Relaxed surfaces of Ba7Ta8O24 (Pm-3m)

Miller indices refer to the conventional cell with roughly a = 8.1 Å. A slab's termination, or an adsorbate's site, needn't be the most stable one. Unless it was free, the lattice is the bulk crystal's, which may come from another functional.

A (100) slab (14 Ba, 48 O and 16 Ta atoms), relaxed in r2SCAN with the first 39 atoms held:
78
Lattice="8.1378 0 0 0 8.1378 0 0 0 30.0654" pbc="T T F"
O 2.061 0 11.967
O 6.077 0 11.967
Ta 2.01 2.01 12.017
O 4.069 2.033 11.994
Ta 6.128 2.01 12.017
O 0 2.061 11.967
O 2.033 4.069 11.994
O 6.105 4.069 11.994
O 0 6.077 11.967
Ta 2.01 6.128 12.017
O 4.069 6.105 11.994
Ta 6.128 6.128 12.017
Ba 4.069 0 14.028
O 2.061 2.061 14.028
O 6.077 2.061 14.028
Ba 0 4.069 14.028
Ba 4.069 4.069 14.028
O 2.061 6.077 14.028
O 6.077 6.077 14.028
Ta 2.01 2.01 16.038
Ta 6.128 2.01 16.038
Ta 2.01 6.128 16.038
Ta 6.128 6.128 16.038
O 2.061 0 16.088
O 6.077 0 16.088
O 4.069 2.033 16.061
O 0 2.061 16.088
O 2.033 4.069 16.061
O 6.105 4.069 16.061
O 0 6.077 16.088
O 4.069 6.105 16.061
Ba 0 0 18.097
Ba 4.069 0 18.097
O 2.033 2.033 18.097
O 6.105 2.033 18.097
Ba 0 4.069 18.097
Ba 4.069 4.069 18.097
O 2.033 6.105 18.097
O 6.105 6.105 18.097
O 2.034 0 7.921
O 6.104 0 7.921
O 0 2.034 7.921
O 4.069 2.034 7.923
O 2.034 4.069 7.923
O 6.103 4.069 7.923
O 0 6.104 7.921
O 4.069 6.103 7.923
Ta 2.033 2.033 8.009
Ta 6.105 2.033 8.009
Ta 2.033 6.105 8.009
Ta 6.105 6.105 8.009
Ba 4.069 0 9.906
O 2.031 2.031 9.944
O 6.107 2.031 9.944
Ba 0 4.069 9.906
Ba 4.069 4.069 9.92
O 2.031 6.107 9.944
O 6.107 6.107 9.944
Ba 0 0 9.951
O 2.071 0 20.138
O 6.066 0 20.138
O 4.069 2.021 20.082
O 0 2.071 20.138
O 2.021 4.069 20.082
O 6.116 4.069 20.082
O 0 6.066 20.138
O 4.069 6.116 20.082
Ta 2.016 2.016 20.205
Ta 6.122 2.016 20.205
Ta 2.016 6.122 20.205
Ta 6.122 6.122 20.205
O 2.171 2.171 22.084
O 5.967 2.171 22.084
O 2.171 5.967 22.084
O 5.967 5.967 22.084
Ba 4.069 0 22.189
Ba 0 4.069 22.189
Ba 4.069 4.069 22.166

A (100) slab (14 Ba, 48 O and 16 Ta atoms), relaxed in r2SCAN with the first 39 atoms held:
78
Lattice="8.1378 0 0 0 8.1378 0 0 0 30.0673" pbc="T T F"
Ba 4.069 0 11.969
O 2.061 2.061 11.969
O 6.077 2.061 11.969
Ba 0 4.069 11.969
Ba 4.069 4.069 11.969
O 2.061 6.077 11.969
O 6.077 6.077 11.969
O 2.061 0 14.03
O 6.077 0 14.03
Ta 2.01 2.01 13.979
O 4.069 2.033 14.002
Ta 6.128 2.01 13.979
O 0 2.061 14.03
O 2.033 4.069 14.002
O 6.105 4.069 14.002
O 0 6.077 14.03
Ta 2.01 6.128 13.979
O 4.069 6.105 14.002
Ta 6.128 6.128 13.979
Ba 0 0 16.038
Ba 4.069 0 16.038
O 2.033 2.033 16.038
O 6.105 2.033 16.038
Ba 0 4.069 16.038
Ba 4.069 4.069 16.038
O 2.033 6.105 16.038
O 6.105 6.105 16.038
O 2.061 0 18.046
O 6.077 0 18.046
O 0 2.061 18.046
O 0 6.077 18.046
Ta 2.01 2.01 18.097
O 4.069 2.033 18.073
Ta 6.128 2.01 18.097
O 2.033 4.069 18.073
O 6.105 4.069 18.073
Ta 2.01 6.128 18.097
O 4.069 6.105 18.073
Ta 6.128 6.128 18.097
Ba 4.069 0 7.892
Ba 0 4.069 7.892
Ba 4.069 4.069 7.919
Ba 0 0 7.973
O 2.057 2.057 7.97
O 6.081 2.057 7.97
O 2.057 6.081 7.97
O 6.081 6.081 7.97
O 2.06 0 9.881
O 6.077 0 9.881
Ta 2.013 2.013 9.932
O 4.069 2.027 9.936
Ta 6.125 2.013 9.932
O 0 2.06 9.881
O 2.027 4.069 9.936
O 6.11 4.069 9.936
O 0 6.077 9.881
Ta 2.013 6.125 9.932
O 4.069 6.11 9.936
Ta 6.125 6.125 9.932
O 2.038 2.038 20.131
O 6.099 2.038 20.131
O 2.038 6.099 20.131
O 6.099 6.099 20.131
Ba 4.069 0 20.174
Ba 0 4.069 20.174
Ba 4.069 4.069 20.205
Ta 1.997 1.997 22.032
Ta 6.14 1.997 22.032
Ta 1.997 6.14 22.032
Ta 6.14 6.14 22.032
O 4.069 2.031 22.12
O 2.031 4.069 22.12
O 6.107 4.069 22.12
O 4.069 6.107 22.12
O 2.062 0 22.193
O 6.076 0 22.193
O 0 2.062 22.193
O 0 6.076 22.193

A (210) slab (21 Ba, 72 O and 24 Ta atoms), relaxed in r2SCAN with the first 39 atoms held:
117
Lattice="8.1378 0 0 0 18.1966 0 0 0 25.8445" pbc="T T F"
Ba 4.069 3.639 11.54
O 2.033 8.188 11.539
O 6.105 8.188 11.539
Ba 0 12.738 11.54
Ba 4.069 12.738 11.54
O 2.033 17.287 11.542
O 6.105 17.287 11.542
Ta 2.01 6.336 12.439
Ta 6.128 6.336 12.439
O 4.069 6.367 12.45
O 2.033 10.919 12.45
O 6.105 10.919 12.45
O 0 15.479 12.415
O 2.061 1.796 12.462
O 6.077 1.796 12.462
O 0 6.404 12.462
Ta 2.01 15.456 12.483
O 4.069 15.467 12.452
Ta 6.128 15.456 12.483
O 2.061 13.636 13.337
O 6.077 13.636 13.337
Ba 0 0 13.36
Ba 4.069 0 13.36
O 2.061 4.561 13.384
O 6.077 4.561 13.384
Ba 0 9.098 13.36
Ba 4.069 9.098 13.36
Ta 2.01 2.74 14.237
Ta 6.128 2.74 14.237
O 0 2.718 14.305
O 4.069 2.73 14.268
O 2.033 7.277 14.271
O 6.105 7.277 14.271
O 0 11.793 14.258
O 4.069 11.83 14.271
Ta 2.01 11.86 14.281
Ta 6.128 11.86 14.281
O 2.061 16.4 14.258
O 6.077 16.4 14.258
Ba 4.069 2.034 7.943
Ba 0 1.826 8.002
O 2.017 6.245 7.961
O 6.121 6.245 7.961
Ba 4.069 10.989 7.983
O 2.028 15.272 7.95
O 6.11 15.272 7.95
Ba 0 7.887 8.228
O 0 4.385 8.699
O 2.212 9.193 8.845
O 5.925 9.193 8.845
O 2.025 0.102 8.852
O 6.113 0.102 8.852
O 4.069 4.499 8.895
Ta 1.951 4.681 8.893
Ta 6.187 4.681 8.893
O 4.069 13.54 8.874
O 0 13.577 8.927
Ta 1.989 13.71 8.87
Ta 6.149 13.71 8.87
Ba 4.069 16.469 9.307
Ba 0 16.461 9.366
Ba 4.069 7.293 9.458
O 2.064 2.688 9.754
O 6.074 2.688 9.754
O 2.076 11.788 9.792
O 6.061 11.788 9.792
O 0 0.862 10.6
Ta 2.015 0.94 10.603
O 4.069 0.911 10.61
Ta 6.122 0.94 10.603
O 0 9.944 10.586
Ta 2.011 9.959 10.559
Ta 6.127 9.959 10.559
O 2.159 5.38 10.728
O 5.979 5.38 10.728
O 4.069 10.023 10.686
O 2.094 14.498 10.689
O 6.043 14.498 10.689
O 2.037 0.913 15.036
O 6.101 0.913 15.036
Ba 0 5.606 15.037
O 2.042 9.961 14.98
O 6.096 9.961 14.98
Ba 4.069 5.672 15.076
Ba 4.069 14.842 15.051
O 0 8.327 16.044
O 4.069 17.466 16.01
O 4.069 8.35 16.064
O 0 17.498 16.066
O 2.023 3.38 16.207
O 6.115 3.38 16.207
Ta 2.025 8.409 16.25
Ta 6.113 8.409 16.25
Ta 2 17.438 16.23
Ta 6.138 17.438 16.23
O 1.998 12.246 16.268
O 6.14 12.246 16.268
O 2.123 15.749 17.147
O 6.014 15.749 17.147
O 2.041 6.694 17.206
O 6.097 6.694 17.206
Ta 1.98 13.849 17.307
Ta 6.158 13.849 17.307
Ba 4.069 1.814 17.382
O 4.069 13.663 17.444
O 0 13.761 17.435
Ta 2.035 4.797 17.503
Ta 6.103 4.797 17.503
Ba 0 1.828 17.566
O 0 4.677 17.586
O 4.069 4.66 17.583
Ba 4.069 10.98 17.62
O 2.035 0.321 17.712
O 6.103 0.321 17.712
O 2.014 9.479 17.733
O 6.123 9.479 17.733
Ba 0 10.997 17.844

A (310) slab (28 Ba, 96 O and 32 Ta atoms), relaxed in r2SCAN with the first 59 atoms held:
156
Lattice="8.1378 0 0 0 25.7339 0 0 0 25.5083" pbc="T T F"
O 2.061 12.215 11.125
O 6.077 12.215 11.125
O 2.033 25.09 11.149
O 6.105 25.09 11.149
O 2.033 5.789 11.15
O 6.105 5.789 11.15
O 2.061 18.632 11.158
O 6.077 18.632 11.158
Ba 0 3.86 11.793
Ba 4.069 3.86 11.793
O 0 10.26 11.777
Ta 2.01 10.324 11.809
O 4.069 10.295 11.794
Ta 6.128 10.324 11.809
Ba 0 16.727 11.793
Ba 4.069 16.727 11.793
Ta 2.01 23.13 11.778
Ta 6.128 23.13 11.778
O 0 23.194 11.81
O 4.069 23.159 11.792
O 2.033 1.931 12.436
O 6.105 1.931 12.436
O 2.033 8.364 12.438
O 6.105 8.364 12.438
O 2.061 14.822 12.428
O 6.077 14.822 12.428
O 2.061 21.239 12.462
O 6.077 21.239 12.462
O 0 6.45 13.047
Ta 2.01 19.316 13.049
Ta 6.128 19.316 13.049
Ba 0 0 13.08
Ba 4.069 0 13.08
Ta 2.01 6.418 13.111
O 4.069 6.433 13.082
Ta 6.128 6.418 13.111
Ba 4.069 12.867 13.08
O 0 19.284 13.113
O 4.069 19.301 13.078
O 2.061 4.495 13.698
O 6.077 4.495 13.698
O 2.061 10.912 13.732
O 6.077 10.912 13.732
O 2.033 17.37 13.722
O 6.105 17.37 13.722
O 2.033 23.803 13.724
O 6.105 23.803 13.724
O 0 2.54 14.35
Ta 2.01 2.604 14.382
O 4.069 2.575 14.367
Ta 6.128 2.604 14.382
Ba 0 9.007 14.367
Ba 4.069 9.007 14.367
Ta 2.01 15.41 14.351
O 4.069 15.439 14.366
Ta 6.128 15.41 14.351
O 0 15.474 14.383
Ba 0 21.874 14.367
Ba 4.069 21.874 14.367
O 2.019 6.506 7.522
O 6.119 6.506 7.522
O 1.955 19.481 7.592
O 6.183 19.481 7.592
Ba 4.069 2.77 8.047
O 4.069 8.605 8.127
Ba 0 15.608 8.052
Ba 4.069 15.621 8.082
Ta 2.038 8.295 8.181
Ta 6.099 8.295 8.181
O 0 8.599 8.151
O 4.069 21.513 8.203
Ta 1.984 21.251 8.294
Ta 6.153 21.251 8.294
O 0 21.598 8.264
O 2.176 0.55 8.682
O 5.961 0.55 8.682
O 2.063 13.481 8.655
O 6.075 13.481 8.655
Ta 1.995 5.426 9.127
Ta 6.142 5.426 9.127
Ba 4.069 11.526 9.148
Ta 2.002 18.317 9.125
Ta 6.135 18.317 9.125
Ba 0 24.392 9.091
Ba 4.069 24.38 9.107
O 0 5.285 9.206
O 4.069 5.273 9.196
Ba 0 11.532 9.209
O 0 18.056 9.19
O 4.069 18.145 9.166
O 2.039 9.612 9.8
O 6.098 9.612 9.8
O 2.069 22.56 9.84
O 6.069 22.56 9.84
O 2.082 3.231 9.86
O 6.056 3.231 9.86
O 2.037 16.083 9.883
O 6.101 16.083 9.883
Ta 2.014 1.329 10.379
Ta 6.123 1.329 10.379
O 0 14.18 10.429
O 0 1.279 10.499
O 4.069 1.35 10.532
Ta 2.013 14.151 10.471
O 4.069 14.171 10.499
Ta 6.124 14.151 10.471
Ba 0 7.703 10.689
Ba 4.069 7.7 10.71
Ba 4.069 20.559 10.716
O 2.019 0.602 14.861
O 6.119 0.602 14.861
O 2.086 13.536 14.922
O 6.052 13.536 14.922
O 2.02 7.09 15.012
O 6.118 7.09 15.012
O 2.036 19.979 14.998
O 6.101 19.979 14.998
O 0 11.647 15.622
O 4.069 11.663 15.574
O 0 24.487 15.584
O 4.069 24.537 15.639
Ta 2.009 11.576 15.754
Ta 6.129 11.576 15.754
Ta 2.012 24.496 15.802
Ta 6.126 24.496 15.802
Ba 4.069 17.87 16.049
Ba 0 17.881 16.073
O 2.13 2.957 16.235
O 6.007 2.957 16.235
Ba 4.069 5.026 16.237
O 2.037 15.988 16.206
O 6.1 15.988 16.206
O 2.034 9.732 16.273
O 6.104 9.732 16.273
O 2.035 22.593 16.29
O 6.103 22.593 16.29
O 4.069 7.902 16.733
Ta 2.001 7.692 16.819
Ta 6.136 7.692 16.819
Ta 2.036 20.598 16.807
Ta 6.102 20.598 16.807
O 0 20.705 16.829
O 4.069 20.711 16.829
O 0 7.901 16.887
Ba 0 14.047 16.935
Ba 4.069 1.217 17.009
Ba 0 1.48 17.027
Ba 4.069 14.045 16.972
O 2.033 12.492 17.368
O 6.105 12.492 17.368
O 1.978 25.405 17.395
O 6.159 25.405 17.395
O 2.038 18.953 17.596
O 6.1 18.953 17.596
O 2.216 6.205 17.779
O 5.921 6.205 17.779

A (111) slab (21 Ba, 72 O and 24 Ta atoms), relaxed in r2SCAN with the first 43 atoms held:
117
Lattice="11.5085 0 0 5.7543 9.9667 0 0 0 29.895" pbc="T T F"
Ta 5.754 0.04 12.598
Ta 2.911 4.964 12.598
Ta 8.597 4.964 12.598
Ta 0 0 12.654
O 5.754 1.64 13.817
Ba 2.877 1.661 13.787
Ba 8.631 1.661 13.787
O 11.509 1.683 13.757
O 4.297 4.164 13.817
O 7.211 4.164 13.817
O 10.069 4.151 13.787
O 12.948 4.151 13.787
Ba 5.754 6.644 13.787
O 8.63 6.644 13.787
Ba 11.509 6.644 13.787
O 14.387 6.644 13.787
O 7.211 9.125 13.757
O 10.069 9.138 13.787
O 12.948 9.138 13.787
O 15.806 9.125 13.757
Ta 5.754 3.322 14.919
Ta 11.509 3.283 14.976
Ta 8.597 8.325 14.976
Ta 14.42 8.325 14.976
O 2.914 0 16.136
Ba 5.754 0 16.136
O 8.594 0 16.136
O 1.457 2.524 16.136
O 4.315 2.491 16.135
O 7.194 2.491 16.135
O 10.051 2.524 16.136
Ba 2.877 4.983 16.136
O 5.754 4.984 16.135
Ba 8.631 4.983 16.136
O 11.509 4.982 16.138
O 4.297 7.443 16.136
O 7.211 7.443 16.136
O 10.069 7.476 16.138
O 12.948 7.476 16.138
Ta 2.843 1.641 17.297
Ta 8.666 1.641 17.297
Ta 5.754 6.684 17.297
Ta 11.509 6.644 17.353
Ta 8.639 8.301 8.356
Ta 5.734 3.334 8.627
Ba 11.256 0.146 8.79
Ba 14.157 5.115 8.791
O 2.88 0.068 8.942
O 4.154 2.468 8.918
Ba 9.003 4.748 8.875
O 5.693 5.135 8.918
O 7.136 7.439 8.942
O 10.18 7.412 8.875
Ba 11.898 9.762 8.875
O 7.295 2.432 8.999
O 8.643 0.074 9.227
O 1.456 2.392 9.221
O 10.011 2.445 9.227
O 11.531 5.035 9.211
O 12.914 7.43 9.211
O 4.411 7.509 9.221
Ta 8.683 1.631 10.293
Ta 2.812 1.721 10.272
Ta 11.586 6.6 10.253
Ta 5.669 6.671 10.272
Ba 11.525 3.305 11.331
Ba 14.409 8.3 11.331
O 1.466 0.803 11.449
O 4.296 0.755 11.403
O 2.854 3.316 11.425
O 4.31 5.837 11.425
O 10.04 5.842 11.429
O 7.249 5.869 11.403
O 5.792 8.295 11.449
O 11.469 8.317 11.429
O 7.188 0.787 11.452
O 10.073 0.829 11.475
O 8.667 3.348 11.452
O 12.946 5.815 11.461
Ba 8.633 8.305 11.574
Ba 11.497 3.285 18.33
Ba 14.412 8.334 18.33
O 4.334 0.83 18.394
O 7.203 5.799 18.394
O 10.081 5.771 18.427
O 11.552 8.318 18.427
O 7.243 0.807 18.466
O 10.016 0.862 18.541
O 2.847 3.331 18.48
O 8.676 3.29 18.466
O 4.293 5.836 18.48
O 12.961 5.806 18.459
O 1.447 0.855 18.552
Ba 5.774 3.311 18.583
O 5.738 8.286 18.552
Ba 8.593 8.328 18.631
Ta 2.978 4.925 19.696
Ta 8.591 5.108 19.746
Ta 5.801 9.94 19.653
Ta 11.38 9.939 19.746
O 5.702 1.613 20.647
O 7.209 4.222 20.647
O 8.419 6.668 20.647
O 9.944 9.308 20.647
O 4.306 4.159 20.681
O 11.408 1.724 20.884
O 15.72 9.192 20.884
O 6.977 9.261 20.858
Ba 8.276 1.866 20.985
O 13.137 4.089 20.993
O 14.536 6.512 20.993
O 9.85 4.22 21.087
O 12.779 9.293 21.087
Ba 3.095 1.57 21.229
Ba 5.942 6.501 21.229
Ta 11.483 3.447 21.511
Ta 14.265 8.266 21.511

A (100) slab (28 Ba, 96 O and 32 Ta atoms), relaxed in r2SCAN:
156
Lattice="8.1378 0 0 0 16.2755 0 0 0 32.0755" pbc="T T F"
Ba 4.069 12.113 7.882
Ba 0 12.233 7.871
Ba 4.069 0.058 8.03
O 1.996 10.476 7.991
O 6.142 10.476 7.991
O 2.168 14.063 7.998
O 5.97 14.063 7.998
Ta 2.022 10.121 9.802
Ta 6.115 10.121 9.802
O 0 2.083 9.926
O 4.069 2.086 9.921
O 2.023 4.1 9.913
O 6.115 4.1 9.913
O 2.031 8.13 9.929
O 6.107 8.13 9.929
O 4.069 10.199 9.949
O 0 14.208 9.942
Ta 2.019 14.272 9.862
Ta 6.118 14.272 9.862
O 2.075 16.259 9.946
O 6.063 16.259 9.946
Ta 1.999 2.14 9.959
Ta 6.139 2.14 9.959
O 0 6.119 9.957
Ta 2.033 6.122 10.039
O 4.069 6.114 9.957
Ta 6.105 6.122 10.039
O 0 10.193 9.992
O 4.069 14.261 10.008
O 2.031 12.212 10.055
O 6.106 12.212 10.055
Ba 0 4.064 11.944
Ba 4.069 4.05 11.945
Ba 4.069 8.188 11.916
Ba 0 16.266 11.944
O 2.076 1.961 11.959
O 6.062 1.961 11.959
O 2.033 6.09 11.957
O 6.105 6.09 11.957
Ba 0 8.176 11.969
O 2.042 10.139 11.986
O 6.096 10.139 11.986
Ba 0 12.186 11.953
Ba 4.069 12.191 11.96
O 2.022 14.251 12.001
O 6.116 14.251 12.001
Ba 4.069 16.262 11.969
O 0 2.05 13.948
Ta 2.014 1.999 14.019
O 4.069 2.023 14.017
Ta 6.123 1.999 14.019
O 2.035 4.052 13.984
O 6.103 4.052 13.984
O 0 6.063 13.972
Ta 2.013 6.112 14.031
O 4.069 6.092 13.999
Ta 6.125 6.112 14.031
O 2.065 8.129 13.981
O 6.073 8.129 13.981
Ta 2.011 10.131 14.031
Ta 6.127 10.131 14.031
O 0 10.182 13.978
O 4.069 10.156 14.017
O 2.029 12.193 14.018
O 6.108 12.193 14.018
O 0 14.21 13.988
O 4.069 14.234 14.014
Ta 2.007 14.259 14.036
Ta 6.131 14.259 14.036
O 2.06 16.255 14.002
O 6.078 16.255 14.002
O 2.053 2.051 16.041
O 6.085 2.051 16.041
Ba 0 4.052 16.031
Ba 4.069 4.051 16.034
O 2.061 6.056 16.041
O 6.077 6.056 16.041
Ba 4.069 8.124 16.031
O 2.053 10.189 16.034
O 6.085 10.189 16.034
Ba 0 12.19 16.045
Ba 4.069 12.189 16.041
O 2.061 14.193 16.035
O 6.077 14.193 16.035
Ba 4.069 16.262 16.044
Ta 2.011 1.993 18.045
Ta 6.127 1.993 18.045
Ta 2.007 6.121 18.039
Ta 6.131 6.121 18.039
Ta 2.013 14.25 18.045
Ta 6.125 14.25 18.045
O 0 2.044 18.097
O 4.069 2.018 18.058
O 2.029 4.056 18.058
O 6.108 4.056 18.058
O 0 6.072 18.088
O 4.069 6.096 18.061
O 2.06 8.118 18.074
O 6.078 8.118 18.074
Ta 2.014 10.137 18.057
Ta 6.123 10.137 18.057
O 0 10.188 18.128
O 4.069 10.16 18.059
O 2.035 12.189 18.091
O 6.103 12.189 18.091
O 0 14.201 18.104
O 4.069 14.23 18.077
O 2.065 16.267 18.094
O 6.073 16.267 18.094
Ba 0 0.038 20.106
O 2.042 2.001 20.089
O 6.096 2.001 20.089
Ba 0 4.048 20.122
Ba 4.069 4.053 20.116
O 2.022 6.113 20.075
O 6.116 6.113 20.075
Ba 0 8.128 20.131
Ba 4.069 8.124 20.107
O 2.076 10.099 20.117
O 6.062 10.099 20.117
Ba 0 12.201 20.132
Ba 4.069 12.188 20.131
O 2.033 14.228 20.118
O 6.105 14.228 20.118
Ba 4.069 0.05 20.159
O 2.031 4.075 22.021
O 6.106 4.075 22.021
Ta 2.033 14.26 22.037
Ta 6.105 14.26 22.037
O 0 2.055 22.083
O 4.069 2.061 22.126
O 0 6.07 22.133
O 4.069 6.124 22.068
O 2.075 8.122 22.13
O 6.063 8.122 22.13
O 0 10.221 22.15
Ta 1.999 10.278 22.116
Ta 6.139 10.278 22.116
O 0 14.257 22.118
O 4.069 14.252 22.119
O 2.031 16.267 22.146
O 6.107 16.267 22.146
Ta 2.019 6.135 22.214
Ta 6.118 6.135 22.214
O 4.069 10.223 22.155
O 2.023 12.238 22.163
O 6.115 12.238 22.163
Ta 2.022 1.983 22.274
Ta 6.115 1.983 22.274
Ba 4.069 8.196 24.046
O 1.996 2.338 24.085
O 6.142 2.338 24.085
O 2.168 5.925 24.077
O 5.97 5.925 24.077
Ba 4.069 3.975 24.193
Ba 0 4.096 24.204
